Relaxed structures from a DFT study of an adlayer of Cp on Si-terminated tetragonal MoSi2(112)

They can include metastable forms and reference structures, such as a clean host or a free molecule. Learned potentials proposed many of the starting structures, and made any amorphous part.

A slab (C35H35Mo24Si60), relaxed in rev-vdW-DF2 with the first 48 atoms held:
154
Lattice="12.8556 0 0 -3.222 9.6417 0 0 0 27.5" pbc="T T F"
Si 3.178 3.18 6
Si 9.606 3.18 6
Si -0.039 6.394 6
Si 6.389 6.394 6
Si 3.172 9.608 6
Si 9.6 9.608 6
Si 5.609 2.397 6.673
Si 12.036 2.397 6.673
Si 2.392 5.611 6.673
Si 8.82 5.611 6.673
Si -0.825 8.825 6.673
Si 5.603 8.825 6.673
Mo 1.581 1.583 7.321
Mo 8.009 1.583 7.321
Mo 4.793 4.797 7.321
Mo 11.22 4.797 7.321
Mo 1.576 8.011 7.321
Mo 8.004 8.011 7.321
Si 3.982 0.769 7.968
Si 10.41 0.769 7.968
Si 0.765 3.983 7.968
Si 7.193 3.983 7.968
Si 3.977 7.197 7.968
Si 10.404 7.197 7.968
Si 3.196 3.199 8.641
Si 9.624 3.199 8.641
Si -0.02 6.413 8.641
Si 6.407 6.413 8.641
Si 3.191 9.627 8.641
Si 9.619 9.627 8.641
Mo 5.597 2.385 9.289
Mo 12.024 2.385 9.289
Mo 2.38 5.599 9.289
Mo 8.808 5.599 9.289
Mo -0.836 8.813 9.289
Mo 5.591 8.813 9.289
Si 1.57 1.571 9.937
Si 7.997 1.571 9.937
Si 4.781 4.785 9.937
Si 11.209 4.785 9.937
Si 1.564 7.999 9.937
Si 7.992 7.999 9.937
Si 4 0.787 10.609
Si 10.428 0.787 10.609
Si 0.784 4.001 10.609
Si 7.212 4.001 10.609
Si 3.995 7.215 10.609
Si 10.423 7.215 10.609
Mo 9.644 3.207 11.238
Mo -0.023 6.408 11.232
Mo 9.595 9.624 11.243
Mo 3.196 3.194 11.262
Mo 6.405 6.404 11.279
Mo 3.216 9.637 11.33
Si 5.712 8.749 11.788
Si 12.037 2.393 11.87
Si 2.379 5.621 11.876
Si 8.829 5.625 11.884
Si -0.813 8.805 11.892
Si 5.552 2.347 12.103
Si 7.999 1.839 12.441
Si 1.599 1.567 12.743
Si 4.772 4.811 12.667
Si 1.582 8.016 12.684
Si 8.02 7.962 12.701
Si 11.223 4.76 12.772
Mo 0.8 3.984 13.117
Mo 10.43 7.223 13.117
Mo 3.902 0.718 13.23
Mo 10.393 0.781 13.159
Mo 7.24 4.091 13.172
Mo 3.991 7.213 13.21
Si 4.386 9.604 13.675
Si 3.223 3.197 13.833
Si -0.055 6.39 13.792
Si 9.5 9.62 13.763
Si 9.592 3.093 13.855
Si 6.337 6.3 13.901
Si -0.652 2.398 14.487
Si 9.259 5.407 14.48
Si 2.284 5.734 14.467
Si -1.166 9.067 14.538
Si 6.394 8.507 14.752
Si 5.643 3.166 14.966
C 3.141 8.682 15.213
C 6.966 0.469 15.321
C 1.692 8.949 15.263
H 1.004 8.141 15.513
C 4.633 0.638 15.554
C 5.883 1.432 15.741
H 7.834 0.513 15.978
H 3.477 7.971 15.976
H 3.731 0.952 16.061
H 4.611 4.979 16.247
H 9.128 8.801 16.163
H 1.535 0.865 16.341
H 2.868 2.84 16.289
H 11.518 3.683 16.304
C 11.95 2.656 16.383
H -0.143 5.298 16.445
C 9.213 5.384 16.404
C 2.081 5.721 16.401
H 8.586 6.292 16.528
C -1.56 9.397 16.453
H 10.011 1.554 16.568
H 7.738 3.668 16.605
C 4.835 3.964 16.619
H 2.416 4.673 16.553
C 6.425 8.447 16.738
H 5.999 1.649 16.827
H 7.446 8.88 16.836
C 0.696 5.798 16.914
H 6.828 6.207 16.911
C -2.888 8.861 16.851
C 10.957 1.787 17.043
C 3.651 3.136 16.988
C 8.576 4.204 17.039
H -1.768 6.463 17.09
H 1.117 3.306 17.237
C 10.408 5.637 17.257
C 0.226 2.703 17.353
C 2.868 6.502 17.388
H 3.947 6.606 17.366
C 6.421 7.098 17.374
H 8.663 0.692 17.656
C -0.741 9.207 17.69
C 5.61 9.262 17.709
H 0.306 9.475 17.794
C 5.612 3.975 17.885
H 6.525 4.532 18.051
C 0.697 6.465 18.101
C 9.253 3.886 18.174
C 9.983 8.492 18.156
C 11.42 1.415 18.265
C 3.758 2.697 18.274
C 10.387 4.781 18.315
C 2.043 6.912 18.392
C -0.122 1.998 18.462
C 5.788 7.152 18.575
H -0.161 6.617 18.746
H 9.148 8.072 18.717
C -1.544 8.73 18.681
H 3.051 2.043 18.782
C 4.981 3.224 18.833
C 5.289 8.496 18.781
H 9.013 3.072 18.857
H 10.905 0.778 18.983
H 11.117 4.74 19.123
H 5.628 6.314 19.252
H 2.345 7.466 19.281
H 0.486 1.88 19.359
H -1.234 8.53 19.708
H 4.758 8.842 19.668
H 5.328 3.066 19.854

A slab (C35H35Mo24Si60), relaxed in rev-vdW-DF2 with the first 48 atoms held:
154
Lattice="12.8556 0 0 -3.222 9.6417 0 0 0 27.5" pbc="T T F"
Si 3.178 3.18 6
Si 9.606 3.18 6
Si -0.039 6.394 6
Si 6.389 6.394 6
Si 3.172 9.608 6
Si 9.6 9.608 6
Si 5.609 2.397 6.673
Si 12.036 2.397 6.673
Si 2.392 5.611 6.673
Si 8.82 5.611 6.673
Si -0.825 8.825 6.673
Si 5.603 8.825 6.673
Mo 1.581 1.583 7.321
Mo 8.009 1.583 7.321
Mo 4.793 4.797 7.321
Mo 11.22 4.797 7.321
Mo 1.576 8.011 7.321
Mo 8.004 8.011 7.321
Si 3.982 0.769 7.968
Si 10.41 0.769 7.968
Si 0.765 3.983 7.968
Si 7.193 3.983 7.968
Si 3.977 7.197 7.968
Si 10.404 7.197 7.968
Si 3.196 3.199 8.641
Si 9.624 3.199 8.641
Si -0.02 6.413 8.641
Si 6.407 6.413 8.641
Si 3.191 9.627 8.641
Si 9.619 9.627 8.641
Mo 5.597 2.385 9.289
Mo 12.024 2.385 9.289
Mo 2.38 5.599 9.289
Mo 8.808 5.599 9.289
Mo -0.836 8.813 9.289
Mo 5.591 8.813 9.289
Si 1.57 1.571 9.937
Si 7.997 1.571 9.937
Si 4.781 4.785 9.937
Si 11.209 4.785 9.937
Si 1.564 7.999 9.937
Si 7.992 7.999 9.937
Si 4 0.787 10.609
Si 10.428 0.787 10.609
Si 0.784 4.001 10.609
Si 7.212 4.001 10.609
Si 3.995 7.215 10.609
Si 10.423 7.215 10.609
Mo 3.19 3.198 11.25
Mo 9.645 3.206 11.232
Mo -0.028 6.41 11.231
Mo 6.404 6.405 11.27
Mo 3.222 9.637 11.335
Mo 9.596 9.622 11.256
Si 5.706 8.753 11.79
Si 12.039 2.388 11.88
Si 2.376 5.62 11.879
Si 8.835 5.631 11.883
Si -0.82 8.805 11.905
Si 5.552 2.352 12.09
Si 7.998 1.826 12.435
Si 1.592 1.571 12.748
Si 4.76 4.808 12.652
Si 1.578 8.023 12.693
Si 8.019 7.963 12.701
Si 11.215 4.763 12.767
Mo 0.787 3.991 13.127
Mo 7.244 4.093 13.14
Mo 10.424 7.218 13.148
Mo 3.911 0.737 13.206
Mo 10.389 0.777 13.157
Mo 3.994 7.213 13.206
Si 4.385 9.605 13.703
Si 9.579 3.092 13.834
Si 3.202 3.209 13.816
Si -0.079 6.409 13.792
Si 9.481 9.629 13.8
Si 6.334 6.282 13.881
Si -0.767 2.498 14.533
Si 9.198 5.391 14.489
Si 2.206 5.821 14.473
Si -1.183 9.167 14.564
Si 6.39 8.466 14.735
Si 5.655 3.262 14.919
C 3.153 8.788 15.248
C 1.706 9.072 15.225
C 7.007 0.567 15.353
C 4.668 0.775 15.491
H 1.012 8.275 15.498
C 5.919 1.549 15.736
H 4.413 5.089 15.889
H 7.894 0.641 15.99
H 3.766 1.119 15.968
H 3.455 8.031 15.978
H 1.759 1.134 16.258
H 11.373 3.811 16.334
H 2.934 2.839 16.444
C 11.802 2.786 16.444
C 4.776 4.194 16.43
C 9.007 5.253 16.395
H -0.326 5.456 16.355
C 1.935 5.755 16.404
H 8.148 5.967 16.425
C 1.829 0.043 16.485
H 2.224 4.69 16.52
H 9.22 9.425 16.491
H 10.065 0.001 16.707
H 7.747 3.378 16.706
C 6.426 8.611 16.704
H 5.986 1.767 16.826
H 9.798 1.797 16.753
C 0.529 5.901 16.854
C 3.741 3.3 17.013
H 8.463 7.681 17.025
C -2.706 9.29 17.037
C 10.797 1.953 17.148
C 8.509 4.045 17.1
H -2.204 6.671 17.082
H 1 3.402 17.254
C 10.063 5.784 17.298
C 0.081 2.853 17.411
C 2.717 6.48 17.441
C 7.453 7.786 17.387
H 3.802 6.521 17.478
H 3.827 0.023 17.65
C 5.618 4.534 17.593
H 6.428 5.251 17.561
H 4.334 9.101 17.552
C -0.465 9.492 17.65
C 5.28 8.583 17.669
C 0.511 6.558 18.044
C 4.009 3.087 18.334
C 9.102 3.974 18.321
C -2.576 8.939 18.344
C 11.266 1.616 18.379
C 10.084 5.034 18.436
C 1.865 6.929 18.404
C -0.265 2.187 18.543
H -0.37 6.748 18.646
C 6.991 7.374 18.599
C 5.175 3.863 18.696
C -1.19 9.088 18.725
C 5.642 7.868 18.77
H 3.441 2.436 18.998
H 9.473 8.637 19.008
H 10.734 1.025 19.126
H 8.905 3.219 19.081
H 10.746 5.178 19.29
H 7.553 6.787 19.326
H 2.151 7.455 19.316
H 0.359 2.078 19.43
H 5.019 7.704 19.649
H 5.612 3.917 19.694
H -0.789 8.885 19.718

A slab (C35H35Mo24Si60), relaxed in rev-vdW-DF2 with the first 48 atoms held:
154
Lattice="12.8556 0 0 -3.222 9.6417 0 0 0 27.5" pbc="T T F"
Si 3.178 3.18 6
Si 9.606 3.18 6
Si -0.039 6.394 6
Si 6.389 6.394 6
Si 3.172 9.608 6
Si 9.6 9.608 6
Si 5.609 2.397 6.673
Si 12.036 2.397 6.673
Si 2.392 5.611 6.673
Si 8.82 5.611 6.673
Si -0.825 8.825 6.673
Si 5.603 8.825 6.673
Mo 1.581 1.583 7.321
Mo 8.009 1.583 7.321
Mo 4.793 4.797 7.321
Mo 11.22 4.797 7.321
Mo 1.576 8.011 7.321
Mo 8.004 8.011 7.321
Si 3.982 0.769 7.968
Si 10.41 0.769 7.968
Si 0.765 3.983 7.968
Si 7.193 3.983 7.968
Si 3.977 7.197 7.968
Si 10.404 7.197 7.968
Si 3.196 3.199 8.641
Si 9.624 3.199 8.641
Si -0.02 6.413 8.641
Si 6.407 6.413 8.641
Si 3.191 9.627 8.641
Si 9.619 9.627 8.641
Mo 5.597 2.385 9.289
Mo 12.024 2.385 9.289
Mo 2.38 5.599 9.289
Mo 8.808 5.599 9.289
Mo -0.836 8.813 9.289
Mo 5.591 8.813 9.289
Si 1.57 1.571 9.937
Si 7.997 1.571 9.937
Si 4.781 4.785 9.937
Si 11.209 4.785 9.937
Si 1.564 7.999 9.937
Si 7.992 7.999 9.937
Si 4 0.787 10.609
Si 10.428 0.787 10.609
Si 0.784 4.001 10.609
Si 7.212 4.001 10.609
Si 3.995 7.215 10.609
Si 10.423 7.215 10.609
Mo 9.633 3.195 11.236
Mo -0.025 6.413 11.242
Mo 6.409 6.415 11.24
Mo 9.619 9.627 11.236
Mo 3.197 3.191 11.258
Mo 3.189 9.635 11.27
Si 12.041 2.406 11.864
Si 2.384 5.64 11.871
Si 8.815 5.624 11.886
Si -0.815 8.825 11.899
Si 5.609 8.836 11.896
Si 5.594 2.366 12.053
Si 8.03 1.64 12.611
Si 4.798 4.827 12.623
Si 1.591 1.579 12.767
Si 11.215 4.757 12.753
Si 1.567 7.979 12.782
Si 7.981 7.982 12.785
Mo 10.444 0.8 13.129
Mo 0.815 4.014 13.123
Mo 7.231 4.066 13.147
Mo 4.016 7.218 13.125
Mo 10.422 7.213 13.119
Mo 3.949 0.729 13.24
Si 9.562 3.064 13.833
Si 3.225 3.193 13.811
Si 6.397 6.341 13.828
Si -0.076 6.399 13.798
Si 3.162 9.525 13.82
Si 9.563 9.594 13.764
Si -0.622 2.358 14.453
Si 9.246 5.369 14.513
Si 2.406 5.658 14.482
Si 5.925 8.618 14.556
Si -1.021 8.921 14.595
Si 5.494 3.375 14.938
C 6.762 0.75 15.522
H 7.788 1.102 15.648
C 4.436 0.814 15.692
C 5.649 1.723 15.802
H 1.795 7.166 15.895
H 9.154 8.375 16.028
H 3.513 1.231 16.094
H 4.651 5.346 16.169
H 1.382 0.694 16.318
C -0.85 2.633 16.341
H 2.702 3.469 16.25
H 11.57 3.658 16.288
H -0.241 5.497 16.282
C 1.939 6.141 16.309
C 1.707 9.225 16.3
C 3.069 9.183 16.253
C 9.153 5.197 16.447
H 7.301 8.996 16.44
H 10.089 1.5 16.492
H 7.658 3.479 16.454
H 3.696 8.354 16.549
C 6.273 8.581 16.529
C -1.633 9.245 16.476
C 4.789 4.324 16.555
H 8.501 6.076 16.639
H 6.726 6.356 16.644
H 1.061 8.464 16.729
C 9.922 8.572 16.774
H 5.756 1.977 16.884
C 3.556 3.578 16.913
C 0.628 5.746 16.883
C 11.035 1.72 16.966
C 8.492 3.963 16.953
H 1.158 3.287 17.199
C 6.362 7.237 17.163
C 0.292 2.649 17.295
H -1.855 6.199 17.336
C 10.305 5.372 17.386
H 8.584 0.809 17.524
C 2.796 6.337 17.502
H 3.835 6.641 17.488
C 5.605 9.397 17.597
C 5.595 4.221 17.789
C -0.923 9.178 17.791
H 6.559 4.685 17.947
H 3.247 0.016 18.011
C 9.1 3.562 18.1
C 9.874 8.214 18.082
C 11.521 1.287 18.161
C 3.677 3.033 18.158
C 0.703 5.784 18.241
C -0.034 1.887 18.375
C 10.217 4.441 18.374
C 5.895 7.293 18.44
C 2.049 6.148 18.624
H 9.042 7.714 18.576
H 2.939 2.405 18.656
H 8.812 2.712 18.717
C 4.946 3.442 18.707
C -1.735 8.596 18.713
C 5.427 8.637 18.707
H 11.025 0.601 18.846
H -0.108 5.57 18.935
H 5.839 6.462 19.141
H 10.892 4.337 19.223
H 0.581 1.739 19.262
H 2.409 6.25 19.648
H 4.99 8.976 19.646
H 5.322 3.179 19.696
H -1.497 8.456 19.768

A slab (C35H35Mo24Si60), relaxed in rev-vdW-DF2 with the first 48 atoms held:
154
Lattice="12.8556 0 0 -3.222 9.6417 0 0 0 27.5" pbc="T T F"
Si 3.178 3.18 6
Si 9.606 3.18 6
Si -0.039 6.394 6
Si 6.389 6.394 6
Si 3.172 9.608 6
Si 9.6 9.608 6
Si 5.609 2.397 6.673
Si 12.036 2.397 6.673
Si 2.392 5.611 6.673
Si 8.82 5.611 6.673
Si -0.825 8.825 6.673
Si 5.603 8.825 6.673
Mo 1.581 1.583 7.321
Mo 8.009 1.583 7.321
Mo 4.793 4.797 7.321
Mo 11.22 4.797 7.321
Mo 1.576 8.011 7.321
Mo 8.004 8.011 7.321
Si 3.982 0.769 7.968
Si 10.41 0.769 7.968
Si 0.765 3.983 7.968
Si 7.193 3.983 7.968
Si 3.977 7.197 7.968
Si 10.404 7.197 7.968
Si 3.196 3.199 8.641
Si 9.624 3.199 8.641
Si -0.02 6.413 8.641
Si 6.407 6.413 8.641
Si 3.191 9.627 8.641
Si 9.619 9.627 8.641
Mo 5.597 2.385 9.289
Mo 12.024 2.385 9.289
Mo 2.38 5.599 9.289
Mo 8.808 5.599 9.289
Mo -0.836 8.813 9.289
Mo 5.591 8.813 9.289
Si 1.57 1.571 9.937
Si 7.997 1.571 9.937
Si 4.781 4.785 9.937
Si 11.209 4.785 9.937
Si 1.564 7.999 9.937
Si 7.992 7.999 9.937
Si 4 0.787 10.609
Si 10.428 0.787 10.609
Si 0.784 4.001 10.609
Si 7.212 4.001 10.609
Si 3.995 7.215 10.609
Si 10.423 7.215 10.609
Mo 9.647 3.205 11.237
Mo -0.021 6.404 11.238
Mo 9.593 9.625 11.247
Mo 3.193 3.203 11.271
Mo 6.402 6.404 11.274
Mo 3.216 9.635 11.318
Si 5.707 8.748 11.789
Si 12.036 2.39 11.879
Si 2.369 5.622 11.898
Si 8.825 5.623 11.875
Si -0.815 8.803 11.889
Si 5.559 2.346 12.103
Si 8.001 1.84 12.442
Si 4.78 4.816 12.637
Si 1.593 1.565 12.733
Si 1.587 8.022 12.676
Si 8.015 7.959 12.693
Si 11.221 4.752 12.779
Mo 0.798 3.975 13.143
Mo 10.425 7.216 13.101
Mo 3.898 0.725 13.208
Mo 10.389 0.769 13.159
Mo 7.242 4.097 13.17
Mo 3.984 7.212 13.218
Si 4.373 9.602 13.666
Si 3.252 3.184 13.849
Si -0.05 6.377 13.789
Si 9.498 9.583 13.779
Si 9.591 3.075 13.861
Si 6.336 6.295 13.893
Si 9.265 5.394 14.447
Si -0.632 2.32 14.499
Si 2.356 5.641 14.541
Si -1.155 9.021 14.516
Si 6.37 8.482 14.755
Si 5.625 3.278 15.007
C 1.666 9.081 15.11
C 3.118 8.781 15.164
C 6.953 0.567 15.284
H 0.967 8.285 15.352
C 4.612 0.754 15.492
C 5.868 1.521 15.718
H 7.832 0.607 15.928
H 3.725 1.049 16.038
H 3.405 8.103 15.969
H 1.481 7.017 16.214
H 2.771 3.288 16.268
C 11.979 2.447 16.402
H 11.609 3.503 16.389
H 4.722 5.128 16.422
C 9.306 5.417 16.361
C 1.994 6.059 16.435
H 9.235 8.992 16.418
H 1.823 0.722 16.461
H 8.794 6.39 16.513
C -1.368 9.249 16.465
H 9.942 1.528 16.607
H 7.674 3.877 16.655
C 4.863 4.071 16.701
H 0.086 4.888 16.72
C 6.408 8.393 16.733
H 5.976 1.696 16.811
H 7.407 8.881 16.823
H 6.982 6.189 16.945
H -1.501 6.253 16.897
C 3.614 3.308 16.956
C 8.59 4.312 17.038
C -2.694 8.788 16.951
C 10.921 1.649 17.057
C 10.583 5.524 17.117
H 1.211 2.867 17.216
C 0.979 5.283 17.184
H 3.92 6.95 17.291
C 0.262 2.371 17.357
C 6.505 7.054 17.388
C 3.009 6.392 17.468
C -0.434 8.789 17.546
H 8.524 0.579 17.637
H 0.638 8.967 17.571
C 5.552 9.165 17.704
C 5.626 3.861 17.956
C 9.304 3.909 18.122
C 3.691 2.656 18.152
H 6.564 4.339 18.207
C 10.537 4.674 18.18
C -2.567 8.2 18.166
C 11.36 1.232 18.276
C -0.133 1.69 18.464
C 1.331 5.228 18.495
C -1.161 8.198 18.533
H 2.939 1.989 18.573
C 5.894 7.088 18.601
C 2.593 5.918 18.672
C 4.94 3.012 18.779
H 9.029 3.116 18.816
H 9.479 7.791 18.77
C 5.305 8.397 18.795
H 11.312 4.551 18.935
H 10.793 0.645 18.998
H 0.48 1.484 19.342
H 0.775 4.728 19.288
H 5.813 6.254 19.297
H -0.752 7.771 19.449
H 3.124 6.023 19.618
H 4.757 8.717 19.681
H 5.271 2.674 19.761

A slab (Mo24Si60), relaxed in rev-vdW-DF2 with the first 48 atoms held:
84
Lattice="12.8556 0 0 -3.222 9.6417 0 0 0 27.5" pbc="T T F"
Si 3.178 3.18 6
Si 9.606 3.18 6
Si -0.039 6.394 6
Si 6.389 6.394 6
Si 3.172 9.608 6
Si 9.6 9.608 6
Si 5.609 2.397 6.673
Si 12.036 2.397 6.673
Si 2.392 5.611 6.673
Si 8.82 5.611 6.673
Si -0.825 8.825 6.673
Si 5.603 8.825 6.673
Mo 1.581 1.583 7.321
Mo 8.009 1.583 7.321
Mo 4.793 4.797 7.321
Mo 11.22 4.797 7.321
Mo 1.576 8.011 7.321
Mo 8.004 8.011 7.321
Si 3.982 0.769 7.968
Si 10.41 0.769 7.968
Si 0.765 3.983 7.968
Si 7.193 3.983 7.968
Si 3.977 7.197 7.968
Si 10.404 7.197 7.968
Si 3.196 3.199 8.641
Si 9.624 3.199 8.641
Si -0.02 6.413 8.641
Si 6.407 6.413 8.641
Si 3.191 9.627 8.641
Si 9.619 9.627 8.641
Mo 5.597 2.385 9.289
Mo 12.024 2.385 9.289
Mo 2.38 5.599 9.289
Mo 8.808 5.599 9.289
Mo -0.836 8.813 9.289
Mo 5.591 8.813 9.289
Si 1.57 1.571 9.937
Si 7.997 1.571 9.937
Si 4.781 4.785 9.937
Si 11.209 4.785 9.937
Si 1.564 7.999 9.937
Si 7.992 7.999 9.937
Si 4 0.787 10.609
Si 10.428 0.787 10.609
Si 0.784 4.001 10.609
Si 7.212 4.001 10.609
Si 3.995 7.215 10.609
Si 10.423 7.215 10.609
Mo 3.189 3.191 11.26
Mo 9.616 3.191 11.26
Mo -0.028 6.405 11.262
Mo 6.399 6.405 11.26
Mo 3.183 9.618 11.259
Mo 9.611 9.619 11.261
Si 12.04 2.401 11.85
Si 8.823 5.616 11.85
Si 5.614 2.4 11.851
Si 2.397 5.614 11.851
Si -0.82 8.828 11.85
Si 5.608 8.828 11.851
Si 1.582 1.583 12.74
Si 8.008 1.585 12.74
Si 4.792 4.799 12.741
Si 11.219 4.796 12.738
Si 1.577 8.014 12.738
Si 8.001 8.012 12.746
Mo 4.023 0.807 13.166
Mo 10.451 0.809 13.165
Mo 0.805 4.021 13.165
Mo 7.234 4.022 13.164
Mo -2.41 7.235 13.165
Mo 4.016 7.236 13.165
Si 3.191 3.204 13.856
Si 9.625 3.2 13.855
Si -0.024 6.415 13.856
Si 6.408 6.418 13.857
Si 3.187 9.633 13.855
Si 9.619 9.628 13.856
Si -0.768 2.447 14.335
Si 5.632 2.476 14.336
Si 2.422 5.683 14.336
Si 8.872 5.658 14.334
Si -0.781 8.882 14.337
Si 5.635 8.894 14.335
